Relaxed surfaces of Ba4Te3 (R-3m)

Miller indices refer to the conventional cell with roughly a = 4.9 Å, c = 48.7 Å. A slab's termination, or an adsorbate's site, needn't be the most stable one. Unless it was free, the lattice is the bulk crystal's, which may come from another functional.

A (0001) slab (4 Ba and 3 Te atoms), relaxed in r2SCAN+rVV10:
7
Lattice="4.9014 0 0 -2.4507 4.2447 0 0 0 27.9989" pbc="T T F"
Ba 0 0 7.9
Te 2.451 1.415 9.882
Ba 0 2.83 11.99
Te 0 0 13.999
Ba 2.451 1.415 16.009
Te 0 2.83 18.117
Ba 0 0 20.098

A (01-15) slab (16 Ba and 12 Te atoms), relaxed in r2SCAN+rVV10:
28
Lattice="4.9014 0 0 2.4507 17.6982 0 0 0 30.378" pbc="T T F"
Ba 4.901 5.441 8.249
Te 2.451 3.078 8.377
Ba 4.901 0.655 8.926
Te 4.901 15.957 9.282
Ba 2.451 13.584 9.887
Te 4.901 11.132 10.297
Ba 2.451 8.819 10.84
Ba 2.451 3.916 11.803
Te 4.901 1.486 12.253
Ba 4.901 16.708 12.714
Te 2.451 14.291 13.234
Ba 4.901 11.869 13.738
Te 2.451 9.385 14.242
Ba 4.901 6.994 14.744
Ba 4.901 2.22 15.634
Te 4.901 17.528 16.136
Ba 2.451 15.043 16.64
Te 4.901 12.621 17.144
Ba 2.451 10.204 17.664
Te 4.901 7.728 18.125
Ba 2.451 5.299 18.575
Ba 2.451 0.395 19.538
Te 2.451 15.781 20.081
Ba 4.901 13.328 20.491
Te 2.451 10.956 21.096
Ba 4.901 8.559 21.451
Te 2.451 6.136 22.001
Ba 4.901 3.774 22.129

A (01-18) slab (16 Ba and 12 Te atoms), relaxed in r2SCAN+rVV10:
28
Lattice="4.9014 0 0 0 19.7814 0 0 0 26.3066" pbc="T T F"
Te 0 9.95 7.889
Te 0 14.946 7.855
Te 0 0.133 7.956
Ba 2.451 7.569 8.026
Ba 2.451 12.479 7.984
Ba 2.451 17.392 7.99
Ba 2.451 2.529 8.159
Ba 0 5.063 11.42
Te 2.451 7.516 11.426
Ba 0 10.033 11.421
Te 2.451 12.501 11.394
Ba 0 14.968 11.37
Te 2.451 17.489 11.418
Ba 0 0.163 11.45
Ba 2.451 2.616 14.857
Te 0 5.072 14.889
Ba 2.451 7.592 14.936
Te 0 10.059 14.913
Ba 2.451 12.527 14.886
Te 0 15.044 14.88
Ba 2.451 17.498 14.887
Ba 0 0.25 18.148
Ba 0 5.169 18.317
Ba 0 10.081 18.322
Ba 0 14.991 18.281
Te 2.451 2.646 18.351
Te 2.451 12.61 18.417
Te 2.451 7.614 18.452

A (01-12) slab (24 Ba and 18 Te atoms), relaxed in r2SCAN+rVV10:
42
Lattice="4.9014 0 0 0 16.4677 0 0 0 42.9748" pbc="T T F"
Ba 0 7.024 9.486
Te 2.451 4.673 9.575
Ba 0 2.28 10.358
Te 2.451 16.414 11.046
Ba 0 14.165 12.047
Te 2.451 11.849 12.885
Ba 2.451 5.727 12.955
Te 0 3.411 13.575
Ba 0 9.655 13.762
Ba 2.451 1.095 14.376
Te 0 15.308 15.271
Ba 2.451 13.048 16.189
Ba 0 4.716 16.786
Te 0 10.712 17.097
Te 2.451 2.459 17.603
Ba 2.451 8.498 18.048
Ba 0 0.149 18.505
Te 2.451 14.362 19.42
Ba 0 12.11 20.344
Ba 2.451 3.809 20.786
Te 2.451 9.786 21.262
Te 0 1.576 21.712
Ba 0 7.553 22.189
Ba 2.451 15.719 22.631
Te 0 13.467 23.555
Ba 2.451 11.213 24.47
Ba 0 2.863 24.927
Te 0 8.903 25.372
Te 2.451 0.65 25.878
Ba 2.451 6.645 26.189
Ba 0 14.781 26.786
Te 2.451 12.522 27.704
Ba 0 10.267 28.599
Ba 2.451 1.707 29.213
Te 2.451 7.951 29.4
Ba 0 5.635 30.02
Te 0 15.981 30.089
Ba 2.451 13.665 30.928
Te 0 11.415 31.929
Ba 2.451 9.082 32.617
Te 0 6.689 33.4
Ba 2.451 4.337 33.489

A (0 1 -1 11) slab (16 Ba and 12 Te atoms), relaxed in r2SCAN+rVV10:
28
Lattice="4.9014 0 0 2.4507 22.4815 0 0 0 27.3084" pbc="T T F"
Ba 2.451 8.349 8.075
Te 4.901 10.698 8.253
Ba 2.451 13.175 8.741
Te 4.901 15.621 8.975
Ba 2.451 18.002 9.493
Te 4.901 20.504 9.823
Ba 4.901 0.349 10.36
Ba 4.901 5.229 10.981
Te 2.451 7.662 11.378
Ba 4.901 10.183 11.762
Te 2.451 12.628 12.101
Ba 4.901 15.078 12.452
Te 2.451 17.551 12.892
Ba 4.901 19.983 13.282
Ba 2.451 2.354 14.027
Te 4.901 4.786 14.416
Ba 2.451 7.259 14.856
Te 4.901 9.709 15.208
Ba 2.451 12.154 15.547
Te 4.901 14.675 15.93
Ba 2.451 17.108 16.328
Ba 2.451 21.988 16.948
Te 2.451 1.833 17.486
Ba 4.901 4.335 17.816
Te 2.451 6.716 18.333
Ba 4.901 9.162 18.567
Te 2.451 11.639 19.056
Ba 4.901 13.988 19.233

A (12-32) slab (28 Ba and 21 Te atoms), relaxed in r2SCAN+rVV10:
49
Lattice="12.9679 0 0 -5.5577 16.258 0 0 0 27.8045" pbc="T T F"
Te 2.93 4.099 8.416
Ba 0.26 6.152 8.417
Ba 5.576 1.882 8.87
Te 2.763 16.099 9.063
Ba 5.434 14.015 9.641
Ba 8.549 6.064 9.842
Te 11.197 3.956 9.923
Te 8.208 11.988 9.901
Ba 1.039 1.948 10.363
Ba -2.123 9.982 10.428
Te -1.839 16.074 10.678
Ba 0.951 14.086 11.141
Ba 3.781 5.842 11.208
Te 6.568 3.813 11.506
Te 3.624 11.897 11.499
Ba 9.311 1.701 11.816
Ba 6.414 9.928 11.89
Te 6.527 15.959 12.228
Ba -3.7 13.888 12.612
Ba -0.898 5.797 12.75
Te 1.87 3.712 13.144
Te -0.912 11.803 13.068
Ba 1.84 9.724 13.433
Ba 4.639 1.613 13.528
Te 1.853 15.836 13.902
Ba 4.624 13.801 14.276
Ba 7.423 5.69 14.371
Te 10.175 3.61 14.737
Te 7.393 11.702 14.661
Ba -2.807 9.616 15.054
Ba -0.005 1.526 15.193
Te -2.821 15.713 15.576
Ba 2.849 5.486 15.914
Ba -0.049 13.712 15.988
Te 5.639 3.517 16.306
Te 2.695 11.601 16.299
Ba 5.482 9.571 16.596
Ba 8.312 1.327 16.663
Te 5.545 15.598 17.127
Ba -1.582 5.432 17.377
Ba 8.224 13.465 17.442
Te 1.055 3.425 17.903
Te -1.935 11.458 17.882
Ba 0.714 9.349 17.963
Ba 3.829 1.399 18.163
Te 0.942 15.573 18.742
Ba 3.687 13.531 18.935
Ba 9.003 9.261 19.387
Te 6.333 11.314 19.388

A (1 2 -3 11) slab (28 Ba and 21 Te atoms), relaxed in r2SCAN+rVV10:
49
Lattice="12.9679 0 0 -4.6314 17.2564 0 0 0 25.9916" pbc="T T F"
Te 6.274 7.38 8.167
Ba 8.806 5.22 8.285
Ba 3.537 9.477 8.431
Te 0.888 11.644 8.387
Ba -1.871 13.68 8.704
Te 8.437 15.871 8.792
Ba 10.418 0.669 9.203
Ba 4.461 4.906 9.581
Te 1.715 6.937 9.66
Ba -0.947 9.185 9.877
Te 9.236 11.223 9.959
Ba 6.551 13.384 10.218
Te 3.747 15.486 10.333
Ba 5.748 0.382 10.746
Ba -0.075 4.397 11.049
Te 10.161 6.505 11.139
Ba 7.371 8.597 11.251
Te 4.64 10.694 11.418
Ba 1.888 12.768 11.512
Te -0.832 14.925 11.724
Ba -3.621 16.98 11.886
Ba 8.321 3.846 12.455
Te 5.513 5.901 12.658
Ba 2.757 8.051 12.848
Te 0 10.146 12.996
Ba -2.757 12.241 13.144
Te 7.455 14.391 13.333
Ba 4.647 16.447 13.537
Ba 3.621 3.313 14.105
Te 0.832 5.368 14.268
Ba -1.888 7.525 14.48
Te 8.328 9.599 14.574
Ba 5.597 11.696 14.74
Te 2.807 13.788 14.853
Ba 0.075 15.896 14.943
Ba 11.851 2.655 15.245
Te 9.221 4.807 15.659
Ba 6.417 6.909 15.774
Te 3.732 9.07 16.033
Ba 0.947 11.108 16.115
Te -1.715 13.356 16.331
Ba 8.506 15.387 16.411
Ba 7.182 2.367 16.789
Te 4.531 4.422 17.2
Ba 1.871 6.613 17.288
Te -0.888 8.648 17.604
Ba 9.43 10.816 17.561
Ba 4.162 15.073 17.706
Te 6.694 12.913 17.825

A (21-37) slab (28 Ba and 21 Te atoms), relaxed in r2SCAN+rVV10 with the first 29 atoms held:
49
Lattice="12.9679 0 0 -6.4839 16.6491 0 0 0 31.0491" pbc="T T F"
Te 3.705 0.721 12.398
Ba -0.926 7.025 12.59
Te 7.41 13.245 12.801
Ba 9.263 2.928 12.987
Ba 0 15.525 13.373
Te 1.853 5.208 13.558
Ba -2.779 11.427 13.769
Te 12.042 1.082 13.961
Ba 7.41 7.386 14.153
Te 2.779 13.605 14.365
Ba 4.631 3.288 14.55
Ba -4.631 15.886 14.936
Te 10.189 5.569 15.121
Ba 5.558 11.788 15.333
Te 7.41 1.443 15.525
Ba 2.779 7.747 15.716
Te -1.853 13.966 15.928
Ba 0 3.649 16.113
Ba 3.705 16.247 16.499
Te 5.558 5.93 16.685
Ba 0.926 12.149 16.896
Te 2.779 1.804 17.088
Ba -1.853 8.108 17.28
Te 6.484 14.327 17.491
Ba 8.336 4.01 17.676
Ba -0.926 16.607 18.062
Te 0.926 6.29 18.248
Ba -3.705 12.509 18.459
Te 11.115 2.164 18.651
Ba 0.283 5.957 8.314
Te 2.935 4.096 8.99
Ba 8.647 6.749 9.945
Ba 5.61 2.157 10.064
Te 11.134 4.481 10.428
Te 8.353 0.282 10.896
Ba 3.684 6.698 11.076
Ba 1.006 2.652 11.474
Te 6.539 4.863 11.918
Ba 4.58 15.09 11.998
Ba 3.756 4.445 19.051
Te 1.798 14.672 19.131
Ba 0.847 0.234 19.575
Ba 4.653 12.837 19.973
Te 6.467 2.603 20.153
Te -2.797 15.054 20.621
Ba 9.21 0.728 20.985
Ba -0.311 12.786 21.104
Te 5.401 15.439 22.059
Ba -4.914 13.578 22.735

A (02-27) slab (24 Ba and 18 Te atoms), relaxed in r2SCAN+rVV10:
42
Lattice="4.9014 0 0 2.4507 33.9236 0 0 0 30.5074" pbc="T T F"
Ba 4.901 5.79 9.549
Te 2.451 3.46 9.669
Ba 4.901 22.61 10.05
Te 2.451 20.237 10.243
Ba 4.901 1.075 10.372
Ba 4.901 17.865 10.935
Te 4.901 32.642 10.876
Te 2.451 15.516 11.485
Ba 2.451 30.33 11.631
Ba 4.901 13.21 12.248
Te 4.901 27.945 12.213
Te 2.451 10.835 12.834
Ba 2.451 25.699 12.904
Ba 2.451 4.4 13.103
Ba 4.901 8.557 13.445
Ba 2.451 21.216 13.619
Te 4.901 2.032 13.662
Te 4.901 18.862 14.223
Ba 4.901 33.556 14.285
Ba 2.451 16.456 14.878
Te 2.451 31.198 14.947
Te 4.901 14.11 15.56
Ba 4.901 28.852 15.629
Ba 2.451 11.753 16.222
Te 2.451 26.446 16.285
Te 4.901 9.353 16.846
Ba 4.901 24.092 16.889
Ba 4.901 2.828 17.063
Ba 2.451 6.985 17.404
Ba 4.901 19.61 17.603
Te 2.451 0.549 17.674
Te 2.451 17.363 18.295
Ba 2.451 32.099 18.26
Ba 4.901 14.979 18.877
Te 4.901 29.792 19.022
Te 2.451 12.666 19.631
Ba 2.451 27.444 19.572
Ba 4.901 10.31 20.135
Te 4.901 25.072 20.265
Ba 2.451 22.699 20.457
Te 2.451 7.925 20.839
Ba 4.901 5.595 20.959

A (21-31) slab (28 Ba and 21 Te atoms), relaxed in r2SCAN+rVV10 with the first 21 atoms held:
49
Lattice="12.9679 0 0 2.7788 16.2316 0 0 0 29.0298" pbc="T T F"
Ba 9.263 2.157 12.31
Te 12.042 12.264 12.512
Ba 12.042 6.255 12.71
Te 12.042 0.159 12.911
Ba 1.853 10.294 13.112
Te 1.853 4.285 13.31
Ba 4.631 14.392 13.512
Ba 4.631 2.21 13.914
Te 7.41 12.317 14.116
Ba 7.41 6.308 14.314
Te 7.41 0.211 14.515
Ba 10.189 10.347 14.716
Te 10.189 4.338 14.914
Ba 12.968 14.444 15.116
Ba 12.968 2.263 15.517
Te 2.779 12.369 15.719
Ba 2.779 6.36 15.917
Te 2.779 0.264 16.118
Ba 5.558 10.4 16.319
Te 5.558 4.391 16.517
Ba 8.336 14.497 16.719
Ba 13.297 6.17 8.424
Te 2.906 4.08 8.585
Ba 5.577 1.959 9.268
Te 8.34 -0.002 9.732
Ba 8.529 6.385 9.929
Te 11.15 4.197 10.084
Ba 13.8 14.209 10.477
Ba 1.003 2.188 10.769
Te 3.609 12.246 10.98
Ba 3.755 6.169 11.154
Te 3.709 0.104 11.297
Te 6.551 4.193 11.66
Ba 6.179 10.239 11.696
Ba 9.305 14.391 11.947
Ba 8.295 2.263 17.083
Ba 11.42 6.416 17.334
Te 11.048 12.461 17.37
Te 11.112 0.319 17.733
Ba 13.844 10.486 17.876
Te 1.023 4.408 18.05
Ba 3.628 14.466 18.26
Ba 3.799 2.445 18.553
Te 6.449 12.457 18.946
Ba 9.07 10.27 19.1
Te 6.481 0.424 19.298
Ba 12.023 14.696 19.762
Te 14.693 12.575 20.445
Ba 4.303 10.485 20.606

A (12-35) slab (28 Ba and 21 Te atoms), relaxed in r2SCAN+rVV10:
49
Lattice="12.9679 0 0 -0.9263 16.4416 0 0 0 26.4801" pbc="T T F"
Te 2.863 3.799 8.085
Ba 0.2 5.826 8.107
Ba 5.539 1.619 8.377
Te 7.371 16.014 8.427
Te -0.098 11.91 8.938
Ba 10.049 13.91 8.853
Ba 2.471 9.839 9.392
Te 11.146 3.642 9.624
Ba 8.483 5.804 9.629
Ba 1.001 1.595 9.948
Te 2.774 15.885 10.072
Ba 5.567 13.864 10.365
Te 8.248 11.632 10.533
Ba 11.064 9.657 10.702
Ba 3.744 5.445 10.95
Te 6.546 3.392 11.125
Ba 9.284 1.237 11.306
Te 11.128 15.631 11.59
Ba 0.919 13.556 11.828
Te 3.707 11.447 12.118
Ba 6.472 9.361 12.361
Ba 12.011 5.303 12.557
Te 1.848 3.215 12.821
Ba 4.635 1.051 13.02
Te 6.484 15.398 13.24
Ba 9.26 13.303 13.461
Te 12.046 11.139 13.659
Ba 1.883 9.051 13.923
Ba 7.423 4.993 14.119
Te 10.187 2.907 14.362
Ba 0.007 0.798 14.652
Te 1.84 15.165 14.89
Ba 4.61 13.118 15.174
Te 7.348 10.962 15.355
Ba 10.15 8.909 15.53
Ba 2.83 4.697 15.778
Te 5.646 2.722 15.947
Ba 8.327 0.49 16.115
Te 10.194 14.911 16.408
Ba -0.075 12.759 16.532
Ba 5.411 8.551 16.851
Te 2.749 10.713 16.857
Ba 11.423 4.516 17.088
Te 1.024 2.445 17.543
Ba 3.845 0.445 17.627
Ba 8.355 12.735 18.103
Te 5.597 14.782 18.054
Ba 0.726 8.528 18.373
Te 11.032 10.555 18.395

A (13-41) slab (36 Ba and 27 Te atoms), relaxed in r2SCAN+rVV10 with the first 33 atoms held:
63
Lattice="17.6722 0 0 7.4767 16.2275 0 0 0 29.6282" pbc="T T F"
Te 6.117 4.005 12.167
Ba 6.117 10.016 12.313
Te 23.79 16.114 12.46
Ba 16.313 5.984 12.608
Te 16.313 11.994 12.753
Ba 8.836 1.893 12.901
Ba 8.836 14.078 13.196
Te 19.032 3.977 13.344
Ba 19.032 9.987 13.49
Te 19.032 16.085 13.637
Ba 11.555 5.955 13.785
Te 11.555 11.966 13.93
Ba 4.078 1.865 14.078
Ba 21.75 14.05 14.373
Te 14.274 3.948 14.521
Ba 14.274 9.959 14.667
Te 14.274 16.057 14.814
Ba 6.797 5.927 14.962
Te 6.797 11.937 15.107
Ba 16.993 1.836 15.255
Ba 16.993 14.021 15.55
Te 9.516 3.92 15.698
Ba 9.516 9.931 15.844
Te 9.516 16.028 15.991
Ba 19.711 5.898 16.139
Te 19.711 11.909 16.284
Ba 12.235 1.808 16.432
Ba 12.235 13.993 16.727
Te 4.758 3.892 16.875
Ba 4.758 9.902 17.02
Te 22.43 16 17.168
Ba 14.953 5.87 17.315
Te 14.953 11.88 17.461
Ba 17.915 6.065 8.416
Te 2.828 4.006 8.76
Ba 5.434 1.856 9.575
Ba 13.117 6.342 9.649
Te 15.629 4.022 9.794
Te 15.639 16.079 10.156
Ba 18.378 1.967 10.637
Ba 8.289 6.151 10.647
Te 10.96 4.075 10.966
Ba 18.288 14.008 11.009
Te 10.855 16.078 11.269
Ba 3.402 6.02 11.468
Te 21.062 11.964 11.652
Ba 13.655 1.989 11.795
Ba 13.607 14.083 12.074
Ba 7.464 1.803 17.554
Ba 7.416 13.896 17.833
Te 17.681 3.921 17.977
Ba 17.669 9.866 18.161
Te 17.693 16.035 18.359
Ba 2.782 1.878 18.62
Te 10.11 11.811 18.663
Ba 12.781 9.735 18.981
Ba 20.364 13.919 18.991
Te 12.908 16.034 19.472
Te 23.114 11.864 19.834
Ba 7.954 9.544 19.979
Ba 15.636 14.03 20.053
Te 18.243 11.88 20.868
Ba 20.828 9.821 21.212

A (31-42) slab (36 Ba and 27 Te atoms), relaxed in r2SCAN+rVV10 with the first 37 atoms held:
63
Lattice="16.4677 0 0 -2.9177 17.4297 0 0 0 30.5003" pbc="T T F"
Te 11.932 3.376 12.313
Te 2.348 12.109 12.308
Ba 6.009 2.384 12.604
Ba 12.779 11.098 12.604
Te 0 1.378 12.898
Ba 10.459 0.372 13.193
Ba 0.772 9.088 13.193
Te 11.202 8.078 13.489
Te 1.618 16.811 13.484
Ba 5.279 7.086 13.78
Ba 12.049 15.8 13.78
Te -0.729 6.08 14.074
Ba 9.73 5.074 14.369
Ba 0.042 13.79 14.369
Te 3.807 4.083 14.66
Te 10.473 12.78 14.665
Ba 14.237 3.072 14.956
Ba 4.55 11.788 14.955
Te -1.459 10.782 15.25
Ba 2.23 1.063 15.545
Ba 9 9.776 15.545
Te 12.661 0.052 15.841
Te 3.077 8.785 15.835
Ba 13.508 7.774 16.132
Ba 3.82 16.49 16.131
Te -2.188 15.484 16.426
Ba 1.501 5.765 16.721
Ba 8.271 14.478 16.721
Te 11.932 4.754 17.017
Te 2.348 13.487 17.011
Ba 6.009 3.762 17.307
Ba 12.779 12.476 17.307
Te 0 2.757 17.602
Ba 10.459 1.751 17.897
Ba 0.772 10.467 17.896
Te 4.536 0.759 18.187
Te 11.202 9.456 18.193
Ba 6.095 0.772 8.447
Te 1.585 15.334 8.922
Ba 5.597 5.589 9.614
Te 3.779 2.705 9.938
Ba -0.034 12.395 9.862
Te -1.528 9.391 10.581
Ba 4.892 10.242 10.847
Ba -0.661 17.105 10.926
Te 3.122 7.357 11.105
Ba 3.804 15.138 11.504
Ba 13.389 6.446 11.595
Te -2.239 14.125 11.696
Ba 1.586 4.346 12.08
Ba 11.964 17.218 18.42
Te -0.678 7.44 18.805
Ba 0.161 15.119 18.906
Ba 9.746 6.426 18.996
Te 10.428 14.208 19.395
Ba 14.211 4.46 19.574
Ba 8.658 11.322 19.653
Te -1.39 12.174 19.919
Te 12.688 1.43 20.563
Ba 13.584 9.169 20.639
Ba 7.953 15.975 20.886
Te 11.965 6.231 21.578
Ba 10.373 3.362 22.053

A (21-34) slab (28 Ba and 21 Te atoms), relaxed in r2SCAN+rVV10 with the first 25 atoms held:
49
Lattice="12.9679 0 0 -1.8526 16.3632 0 0 0 30.1195" pbc="T T F"
Ba 9.263 2.559 12.675
Ba 12.042 6.676 12.672
Ba 1.853 10.736 12.676
Ba 4.631 14.853 12.672
Te 12.042 0.629 13.469
Te 1.853 4.775 13.462
Te 7.41 12.847 13.476
Ba 4.631 2.769 14.266
Ba 7.41 6.886 14.262
Ba 10.189 10.945 14.267
Ba 0 15.062 14.263
Te 7.41 0.839 15.06
Te 10.189 4.985 15.052
Te 2.779 13.056 15.067
Ba 0 2.979 15.856
Ba 2.779 7.096 15.853
Ba 5.558 11.155 15.857
Ba 8.336 15.272 15.854
Te 5.558 5.194 16.643
Te 2.779 1.049 16.65
Te 11.115 13.266 16.658
Ba 8.336 3.188 17.447
Ba 11.115 7.306 17.444
Ba 0.926 11.365 17.448
Ba 3.705 15.482 17.444
Ba 0.342 6.191 8.417
Te 2.919 4.136 8.803
Ba 5.611 2.085 9.676
Ba 8.655 6.665 10.009
Te 11.154 4.38 10.249
Te 8.355 0.127 10.338
Ba 1.002 2.449 11.134
Ba 3.733 6.458 11.17
Ba 9.218 14.553 11.277
Te 6.567 4.581 11.803
Te 3.712 0.426 11.854
Te -0.919 12.616 11.995
Te 0.919 5.425 18.125
Te 11.109 1.252 18.265
Te 6.401 13.46 18.317
Ba 3.75 3.488 18.843
Ba 9.235 11.583 18.95
Ba -1.002 15.592 18.986
Te 6.466 1.551 19.781
Te 1.813 13.661 19.87
Ba 4.313 11.376 20.111
Ba 7.357 15.956 20.444
Te 10.049 13.905 21.316
Ba -0.342 11.851 21.702

A (31-45) slab (36 Ba and 27 Te atoms), relaxed in r2SCAN+rVV10 with the first 36 atoms held:
63
Lattice="16.4677 0 0 2.1882 17.5362 0 0 0 30.1211" pbc="T T F"
Te 2.188 14.111 12.139
Ba 2.96 3.74 12.286
Te 5.995 10.896 12.424
Ba 6.738 0.529 12.575
Ba 12.647 14.861 12.871
Te 13.39 4.494 13.022
Ba 16.426 11.65 13.16
Te 0.729 1.279 13.307
Ba 3.689 8.444 13.455
Te 6.724 15.6 13.593
Ba 7.468 5.233 13.744
Ba 11.188 2.029 14.04
Te 14.12 9.198 14.191
Ba 17.155 16.354 14.329
Te 1.459 5.983 14.476
Ba 4.419 13.148 14.624
Te 5.266 2.768 14.762
Ba 8.197 9.937 14.913
Ba 11.918 6.733 15.209
Te 14.849 13.901 15.359
Ba 15.696 3.521 15.498
Te 2.188 10.686 15.645
Ba 2.96 0.316 15.792
Te 5.995 7.472 15.93
Ba 8.926 14.64 16.081
Ba 12.647 11.436 16.377
Te 13.39 1.069 16.528
Ba 16.426 8.225 16.666
Te 2.918 15.39 16.814
Ba 3.689 5.019 16.961
Te 6.724 12.175 17.099
Ba 7.468 1.808 17.25
Ba 13.377 16.14 17.546
Te 14.12 5.773 17.697
Ba 17.155 12.929 17.835
Te 1.459 2.558 17.982
Ba 8.189 16.551 8.419
Te 5.918 14.242 9.053
Ba 7.042 3.758 9.586
Te 4.502 1.516 10.078
Ba 3.606 11.864 10.145
Ba 7.799 8.408 10.813
Te 1.374 9.403 11.026
Te 5.295 6.15 11.224
Ba 4.39 16.569 11.198
Ba 8.163 13.402 11.464
Ba 15.572 7.004 12.162
Te 14.662 17.2 12.165
Ba 4.434 9.725 18.047
Te 7.497 16.876 18.174
Ba 11.904 3.265 18.617
Ba 15.595 0.153 18.929
Te 14.912 10.524 18.908
Ba 5.264 14.391 19.091
Te 2.183 7.226 19.244
Ba 12.621 8.137 19.643
Ba 16.355 4.707 20.035
Te 15.558 15.182 20.063
Te 3.053 11.988 20.249
Ba 13.063 12.93 20.576
Te 14.069 2.385 21.097
Ba 17.342 9.679 21.095
Ba 11.752 0.094 21.687
